Relaxed structures from a DFT study of cyclo[CH2CH2CH2CHCHCH] adsorbed on Si-terminated tetragonal MoSi2(112)

They can include metastable forms and reference structures, such as a clean host or a free molecule. Learned potentials proposed many of the starting structures, and made any amorphous part.

A slab (C6H9Mo24Si60), relaxed in rev-vdW-DF2 with the first 48 atoms held:
99
Lattice="12.8556 0 0 -3.222 9.6417 0 0 0 25" pbc="T T F"
Si 3.178 3.18 6
Si 9.606 3.18 6
Si -0.039 6.394 6
Si 6.389 6.394 6
Si 3.172 9.608 6
Si 9.6 9.608 6
Si 5.609 2.397 6.673
Si 12.036 2.397 6.673
Si 2.392 5.611 6.673
Si 8.82 5.611 6.673
Si -0.825 8.825 6.673
Si 5.603 8.825 6.673
Mo 1.581 1.583 7.321
Mo 8.009 1.583 7.321
Mo 4.793 4.797 7.321
Mo 11.22 4.797 7.321
Mo 1.576 8.011 7.321
Mo 8.004 8.011 7.321
Si 3.982 0.769 7.968
Si 10.41 0.769 7.968
Si 0.765 3.983 7.968
Si 7.193 3.983 7.968
Si 3.977 7.197 7.968
Si 10.404 7.197 7.968
Si 3.196 3.199 8.641
Si 9.624 3.199 8.641
Si -0.02 6.413 8.641
Si 6.407 6.413 8.641
Si 3.191 9.627 8.641
Si 9.619 9.627 8.641
Mo 5.597 2.385 9.289
Mo 12.024 2.385 9.289
Mo 2.38 5.599 9.289
Mo 8.808 5.599 9.289
Mo -0.836 8.813 9.289
Mo 5.591 8.813 9.289
Si 1.57 1.571 9.937
Si 7.997 1.571 9.937
Si 4.781 4.785 9.937
Si 11.209 4.785 9.937
Si 1.564 7.999 9.937
Si 7.992 7.999 9.937
Si 4 0.787 10.609
Si 10.428 0.787 10.609
Si 0.784 4.001 10.609
Si 7.212 4.001 10.609
Si 3.995 7.215 10.609
Si 10.423 7.215 10.609
Mo 3.189 3.185 11.259
Mo 9.63 3.206 11.285
Mo -0.024 6.407 11.257
Mo 6.401 6.411 11.277
Mo 3.18 9.617 11.263
Mo 9.612 9.625 11.274
Si 2.399 5.609 11.848
Si -0.822 8.828 11.845
Si 5.604 2.392 11.851
Si 12.032 2.403 11.876
Si 8.825 5.61 11.877
Si 5.602 8.822 11.851
Si 1.578 1.584 12.736
Si 7.978 1.564 12.712
Si 4.787 4.797 12.745
Si 11.232 4.813 12.682
Si 1.581 8.012 12.719
Si 8.007 8.015 12.734
Mo 0.796 4.012 13.149
Mo 7.232 4.011 13.144
Mo 4.014 0.808 13.179
Mo 10.442 0.805 13.152
Mo 4.021 7.232 13.182
Mo 10.431 7.232 13.154
Si -0.047 6.396 13.84
Si 9.498 3.076 13.893
Si 3.168 3.199 13.852
Si 6.415 6.405 13.875
Si 3.163 9.625 13.87
Si 9.6 9.631 13.876
Si 5.622 2.513 14.334
Si 2.368 5.699 14.317
Si -0.788 8.839 14.308
Si 5.616 8.937 14.326
Si -0.726 2.385 14.473
Si 8.793 5.712 14.472
C 9.934 3.52 15.756
H 9.205 2.786 16.15
C 11.35 3.019 16.164
H -0.096 4.682 16.204
C 9.421 4.933 16.165
H -1.788 6.361 16.212
H 11.217 2.128 16.802
H 8.529 4.792 16.799
C -0.649 4.043 16.918
C 10.435 5.797 16.924
H 0.117 3.508 17.503
H 9.891 6.553 17.513
C -1.491 4.961 17.806
H -0.83 5.627 18.384
H 10.781 4.369 18.535

A slab (C6H9Mo24Si60), relaxed in rev-vdW-DF2 with the first 48 atoms held:
99
Lattice="12.8556 0 0 -3.222 9.6417 0 0 0 25" pbc="T T F"
Si 3.178 3.18 6
Si 9.606 3.18 6
Si -0.039 6.394 6
Si 6.389 6.394 6
Si 3.172 9.608 6
Si 9.6 9.608 6
Si 5.609 2.397 6.673
Si 12.036 2.397 6.673
Si 2.392 5.611 6.673
Si 8.82 5.611 6.673
Si -0.825 8.825 6.673
Si 5.603 8.825 6.673
Mo 1.581 1.583 7.321
Mo 8.009 1.583 7.321
Mo 4.793 4.797 7.321
Mo 11.22 4.797 7.321
Mo 1.576 8.011 7.321
Mo 8.004 8.011 7.321
Si 3.982 0.769 7.968
Si 10.41 0.769 7.968
Si 0.765 3.983 7.968
Si 7.193 3.983 7.968
Si 3.977 7.197 7.968
Si 10.404 7.197 7.968
Si 3.196 3.199 8.641
Si 9.624 3.199 8.641
Si -0.02 6.413 8.641
Si 6.407 6.413 8.641
Si 3.191 9.627 8.641
Si 9.619 9.627 8.641
Mo 5.597 2.385 9.289
Mo 12.024 2.385 9.289
Mo 2.38 5.599 9.289
Mo 8.808 5.599 9.289
Mo -0.836 8.813 9.289
Mo 5.591 8.813 9.289
Si 1.57 1.571 9.937
Si 7.997 1.571 9.937
Si 4.781 4.785 9.937
Si 11.209 4.785 9.937
Si 1.564 7.999 9.937
Si 7.992 7.999 9.937
Si 4 0.787 10.609
Si 10.428 0.787 10.609
Si 0.784 4.001 10.609
Si 7.212 4.001 10.609
Si 3.995 7.215 10.609
Si 10.423 7.215 10.609
Mo 3.192 9.627 11.247
Mo 3.19 3.199 11.28
Mo 9.609 3.185 11.258
Mo -0.013 6.421 11.287
Mo 6.397 6.398 11.259
Mo 9.614 9.624 11.285
Si 5.605 2.405 11.843
Si 8.809 5.609 11.85
Si 5.613 8.82 11.847
Si 12.037 2.388 11.851
Si 2.377 5.62 11.915
Si -0.816 8.813 11.917
Si 1.62 8.061 12.557
Si 1.581 1.591 12.719
Si 8.005 1.572 12.718
Si 4.793 4.798 12.726
Si 11.177 4.767 12.693
Si 7.994 8.003 12.752
Mo 10.435 7.208 13.147
Mo 4.007 0.813 13.161
Mo 10.448 0.804 13.184
Mo 0.783 4.012 13.154
Mo 7.224 4.016 13.179
Mo 4.013 7.224 13.155
Si 3.146 9.572 13.848
Si 3.176 3.176 13.884
Si 9.586 3.196 13.864
Si -0.145 6.289 13.861
Si 6.385 6.405 13.856
Si 9.597 9.62 13.881
Si 5.707 2.353 14.302
Si 11.999 2.558 14.325
Si 8.853 5.696 14.337
Si 5.584 8.907 14.316
Si 2.57 5.507 14.515
Si -0.94 9.005 14.514
H 1.472 7.916 14.969
C 0.739 7.181 15.341
C 1.611 6.176 16.11
C -0.273 8.047 16.108
H 1.014 5.335 16.508
H -1.111 7.445 16.503
H 3.061 7.632 16.771
H 1.168 9.511 16.771
C 2.322 6.943 17.224
C 0.485 8.765 17.224
H 2.883 6.259 17.882
H -0.205 9.321 17.881
C 1.312 7.762 18.058
H 0.621 7.066 18.567
H 1.852 8.306 18.85

A slab (C6H9Mo24Si60), relaxed in rev-vdW-DF2 with the first 48 atoms held:
99
Lattice="12.8556 0 0 -3.222 9.6417 0 0 0 25" pbc="T T F"
Si 3.178 3.18 6
Si 9.606 3.18 6
Si -0.039 6.394 6
Si 6.389 6.394 6
Si 3.172 9.608 6
Si 9.6 9.608 6
Si 5.609 2.397 6.673
Si 12.036 2.397 6.673
Si 2.392 5.611 6.673
Si 8.82 5.611 6.673
Si -0.825 8.825 6.673
Si 5.603 8.825 6.673
Mo 1.581 1.583 7.321
Mo 8.009 1.583 7.321
Mo 4.793 4.797 7.321
Mo 11.22 4.797 7.321
Mo 1.576 8.011 7.321
Mo 8.004 8.011 7.321
Si 3.982 0.769 7.968
Si 10.41 0.769 7.968
Si 0.765 3.983 7.968
Si 7.193 3.983 7.968
Si 3.977 7.197 7.968
Si 10.404 7.197 7.968
Si 3.196 3.199 8.641
Si 9.624 3.199 8.641
Si -0.02 6.413 8.641
Si 6.407 6.413 8.641
Si 3.191 9.627 8.641
Si 9.619 9.627 8.641
Mo 5.597 2.385 9.289
Mo 12.024 2.385 9.289
Mo 2.38 5.599 9.289
Mo 8.808 5.599 9.289
Mo -0.836 8.813 9.289
Mo 5.591 8.813 9.289
Si 1.57 1.571 9.937
Si 7.997 1.571 9.937
Si 4.781 4.785 9.937
Si 11.209 4.785 9.937
Si 1.564 7.999 9.937
Si 7.992 7.999 9.937
Si 4 0.787 10.609
Si 10.428 0.787 10.609
Si 0.784 4.001 10.609
Si 7.212 4.001 10.609
Si 3.995 7.215 10.609
Si 10.423 7.215 10.609
Mo 3.188 3.19 11.262
Mo 9.617 3.19 11.254
Mo -0.019 6.401 11.255
Mo 6.401 6.405 11.265
Mo 3.186 9.618 11.262
Mo 9.607 9.623 11.258
Si 5.606 2.404 11.847
Si 12.034 2.406 11.845
Si 2.39 5.618 11.848
Si -0.82 8.829 11.846
Si 5.606 8.831 11.848
Si 8.826 5.613 11.866
Si 1.584 1.569 12.729
Si 8.019 1.571 12.731
Si 4.8 4.786 12.732
Si 1.583 8 12.735
Si 8.023 7.992 12.745
Si 11.217 4.799 12.765
Mo -2.412 7.226 13.145
Mo 4.021 0.807 13.174
Mo 10.451 0.812 13.176
Mo 0.802 4.019 13.167
Mo 7.228 4.015 13.156
Mo 4.021 7.234 13.169
Si 9.633 3.181 13.829
Si 3.213 3.152 13.859
Si -0.005 6.372 13.856
Si 6.449 6.354 13.859
Si 3.211 9.579 13.859
Si 9.636 9.572 13.86
Si -0.643 2.327 14.321
Si 5.818 2.316 14.315
Si 2.586 5.526 14.321
Si 5.809 8.732 14.321
Si -0.688 8.757 14.312
Si 9.017 5.515 14.485
H 8.565 2.79 16.203
C 9.044 5.564 16.432
H 7.038 4.718 16.629
H -1.64 5.995 16.581
H 8.819 6.629 16.633
C 10.448 5.261 16.849
C 8.016 4.664 17.137
C 8.483 3.208 17.223
C 10.806 4.144 17.504
H 10.267 2.081 17.731
H 7.722 2.598 17.736
H -0.998 4.003 17.773
C 9.836 3.079 17.925
H 7.864 5.054 18.16
H 9.704 3.129 19.023

A slab (C6H9Mo24Si60), relaxed in rev-vdW-DF2 with the first 48 atoms held:
99
Lattice="12.8556 0 0 -3.222 9.6417 0 0 0 25" pbc="T T F"
Si 3.178 3.18 6
Si 9.606 3.18 6
Si -0.039 6.394 6
Si 6.389 6.394 6
Si 3.172 9.608 6
Si 9.6 9.608 6
Si 5.609 2.397 6.673
Si 12.036 2.397 6.673
Si 2.392 5.611 6.673
Si 8.82 5.611 6.673
Si -0.825 8.825 6.673
Si 5.603 8.825 6.673
Mo 1.581 1.583 7.321
Mo 8.009 1.583 7.321
Mo 4.793 4.797 7.321
Mo 11.22 4.797 7.321
Mo 1.576 8.011 7.321
Mo 8.004 8.011 7.321
Si 3.982 0.769 7.968
Si 10.41 0.769 7.968
Si 0.765 3.983 7.968
Si 7.193 3.983 7.968
Si 3.977 7.197 7.968
Si 10.404 7.197 7.968
Si 3.196 3.199 8.641
Si 9.624 3.199 8.641
Si -0.02 6.413 8.641
Si 6.407 6.413 8.641
Si 3.191 9.627 8.641
Si 9.619 9.627 8.641
Mo 5.597 2.385 9.289
Mo 12.024 2.385 9.289
Mo 2.38 5.599 9.289
Mo 8.808 5.599 9.289
Mo -0.836 8.813 9.289
Mo 5.591 8.813 9.289
Si 1.57 1.571 9.937
Si 7.997 1.571 9.937
Si 4.781 4.785 9.937
Si 11.209 4.785 9.937
Si 1.564 7.999 9.937
Si 7.992 7.999 9.937
Si 4 0.787 10.609
Si 10.428 0.787 10.609
Si 0.784 4.001 10.609
Si 7.212 4.001 10.609
Si 3.995 7.215 10.609
Si 10.423 7.215 10.609
Mo 3.188 3.19 11.262
Mo 9.617 3.19 11.254
Mo -0.018 6.401 11.255
Mo 6.401 6.405 11.265
Mo 3.186 9.618 11.262
Mo 9.607 9.624 11.258
Si 5.606 2.405 11.848
Si 12.034 2.406 11.845
Si 2.39 5.618 11.848
Si -0.819 8.83 11.845
Si 5.606 8.831 11.848
Si 8.825 5.614 11.866
Si 1.585 1.569 12.729
Si 8.02 1.57 12.73
Si 4.801 4.786 12.732
Si 1.584 8 12.734
Si 8.024 7.991 12.744
Si 11.218 4.8 12.764
Mo -2.411 7.227 13.144
Mo 4.022 0.807 13.173
Mo 10.451 0.812 13.176
Mo 0.803 4.019 13.167
Mo 7.229 4.016 13.158
Mo 4.021 7.234 13.169
Si 9.633 3.18 13.828
Si 3.214 3.15 13.859
Si -0.004 6.37 13.856
Si 6.449 6.353 13.861
Si 3.211 9.576 13.859
Si 9.638 9.571 13.86
Si -0.64 2.325 14.321
Si 5.828 2.309 14.316
Si 2.591 5.522 14.32
Si 5.815 8.727 14.32
Si -0.683 8.754 14.31
Si 9.029 5.511 14.484
H 8.7 2.78 16.207
C 9.065 5.575 16.43
H -1.645 6.12 16.576
H 8.788 6.629 16.625
H 7.101 4.642 16.654
C 10.483 5.345 16.841
C 8.088 4.631 17.148
C 8.619 3.198 17.228
C 10.902 4.244 17.487
H 10.467 2.154 17.689
H 7.896 2.555 17.755
H -0.896 4.156 17.753
C 9.99 3.127 17.905
H 7.934 5.015 18.173
H 9.874 3.154 19.006

A slab (C6H9Mo24Si60), relaxed in rev-vdW-DF2 with the first 48 atoms held:
99
Lattice="12.8556 0 0 -3.222 9.6417 0 0 0 25" pbc="T T F"
Si 3.178 3.18 6
Si 9.606 3.18 6
Si -0.039 6.394 6
Si 6.389 6.394 6
Si 3.172 9.608 6
Si 9.6 9.608 6
Si 5.609 2.397 6.673
Si 12.036 2.397 6.673
Si 2.392 5.611 6.673
Si 8.82 5.611 6.673
Si -0.825 8.825 6.673
Si 5.603 8.825 6.673
Mo 1.581 1.583 7.321
Mo 8.009 1.583 7.321
Mo 4.793 4.797 7.321
Mo 11.22 4.797 7.321
Mo 1.576 8.011 7.321
Mo 8.004 8.011 7.321
Si 3.982 0.769 7.968
Si 10.41 0.769 7.968
Si 0.765 3.983 7.968
Si 7.193 3.983 7.968
Si 3.977 7.197 7.968
Si 10.404 7.197 7.968
Si 3.196 3.199 8.641
Si 9.624 3.199 8.641
Si -0.02 6.413 8.641
Si 6.407 6.413 8.641
Si 3.191 9.627 8.641
Si 9.619 9.627 8.641
Mo 5.597 2.385 9.289
Mo 12.024 2.385 9.289
Mo 2.38 5.599 9.289
Mo 8.808 5.599 9.289
Mo -0.836 8.813 9.289
Mo 5.591 8.813 9.289
Si 1.57 1.571 9.937
Si 7.997 1.571 9.937
Si 4.781 4.785 9.937
Si 11.209 4.785 9.937
Si 1.564 7.999 9.937
Si 7.992 7.999 9.937
Si 4 0.787 10.609
Si 10.428 0.787 10.609
Si 0.784 4.001 10.609
Si 7.212 4.001 10.609
Si 3.995 7.215 10.609
Si 10.423 7.215 10.609
Mo 3.197 3.187 11.252
Mo 9.618 3.19 11.262
Mo -0.031 6.409 11.259
Mo 6.402 6.404 11.261
Mo 3.183 9.617 11.261
Mo 9.612 9.617 11.262
Si 5.606 2.404 11.848
Si 2.396 5.615 11.845
Si 8.821 5.618 11.848
Si -0.83 8.834 11.844
Si 5.601 8.832 11.846
Si 12.043 2.398 11.869
Si 8.017 1.569 12.729
Si 4.802 4.787 12.731
Si 11.239 4.776 12.739
Si 1.583 7.996 12.725
Si 8.019 8 12.728
Si 1.577 1.58 12.759
Mo 0.806 4.015 13.146
Mo 4.02 0.805 13.165
Mo 10.448 0.804 13.162
Mo 7.238 4.02 13.167
Mo -2.409 7.238 13.175
Mo 4.018 7.235 13.173
Si 3.215 3.155 13.847
Si 9.662 3.132 13.854
Si 0 6.351 13.86
Si 6.433 6.359 13.857
Si 3.21 9.576 13.859
Si 9.619 9.597 13.866
Si 5.813 2.304 14.319
Si 2.546 5.533 14.309
Si 9.05 5.499 14.318
Si -0.624 8.731 14.308
Si 5.834 8.726 14.312
Si -0.601 2.304 14.485
H 1.973 1.755 15.944
C -0.693 2.279 16.444
H 10.93 0.455 16.701
H 11.271 2.9 16.654
H 0.806 3.85 16.652
C 11.928 0.87 16.869
C 1.737 1.919 17.012
C 0.552 2.88 17.11
H -1.067 9.447 17.302
C 0.033 0.091 17.4
H 2.639 2.364 17.462
C 1.433 0.564 17.66
H 9.423 8.704 17.681
H 0.319 3.076 18.173
H 1.594 0.614 18.755
